Relaxed structures from a DFT study of a free-standing (100) film of 5 cation layers cut from non-polar orthorhombic (Pbcn) Hf0.5Zr0.5O2; indexed on a 4.9 × 5.7 × 5.2 Å cell, Hf and Zr in alternate planes, bare

They can include metastable forms, forms that only their symmetry keeps from distorting, and reference structures, such as a clean host or a free molecule. Many lattices were held, and may come from another functional. Learned potentials proposed many of the starting structures, and made any amorphous part.

A film (5 Hf, 20 O and 5 Zr atoms), relaxed in r2SCAN+rVV10:
30
Lattice="5.2088 0 0 0 5.6945 0 0 0 26" pbc="T T F"
O 0.481 0.549 7.015
O 3.055 5.155 7.013
Zr 4.087 0.844 8.019
Hf 1.487 4.882 8.116
O 4.889 5.128 9.243
O 2.29 0.534 9.31
O 2.246 3.363 9.322
O 4.858 2.294 9.356
Hf 1.282 1.849 10.524
Zr 3.893 3.864 10.516
O 2.992 2.248 11.631
O 0.406 3.435 11.642
O 0.407 0.596 11.881
O 3.001 5.072 11.904
Zr 3.904 1.037 13
Hf 1.3 4.678 13
O 2.193 0.596 14.119
O 4.807 5.072 14.096
O 4.817 2.248 14.37
O 2.193 3.435 14.358
Hf 1.318 1.849 15.476
Zr 3.916 3.864 15.485
O 2.95 2.295 16.645
O 0.31 0.533 16.69
O 0.354 3.363 16.679
O 2.92 5.129 16.757
Hf 1.114 4.882 17.885
Zr 3.722 0.844 17.98
O 2.12 0.548 18.985
O 4.754 5.156 18.987

A film (5 Hf, 20 O and 5 Zr atoms), relaxed in r2SCAN+rVV10:
30
Lattice="5.2088 0 0 0 5.6945 0 0 0 26.1" pbc="T T F"
O 2.613 0.262 7.015
O 2.148 3.084 7.118
Zr 3.215 1.775 8.105
Hf 1.584 4.704 8.149
O 4.926 4.985 8.913
O 4.851 2.303 9.446
O 2.219 0.593 9.469
O 2.364 3.416 9.569
Zr 4.07 4.095 10.537
Hf 1.242 1.866 10.71
O 2.977 2.309 11.775
O 0.388 3.453 11.769
O 0.324 0.512 11.887
O 2.987 5.126 11.974
Zr 3.877 1.085 13.072
Hf 1.335 4.679 13.115
O 2.174 0.621 14.189
O 4.823 5.082 14.189
O 4.838 2.256 14.464
O 2.209 3.448 14.471
Hf 1.328 1.858 15.587
Zr 3.947 3.88 15.575
O 2.966 2.304 16.747
O 0.326 0.532 16.788
O 0.37 3.363 16.783
O 2.93 5.143 16.84
Hf 1.133 4.883 17.988
Zr 3.737 0.849 18.07
O 2.14 0.545 19.085
O 4.769 5.159 19.08
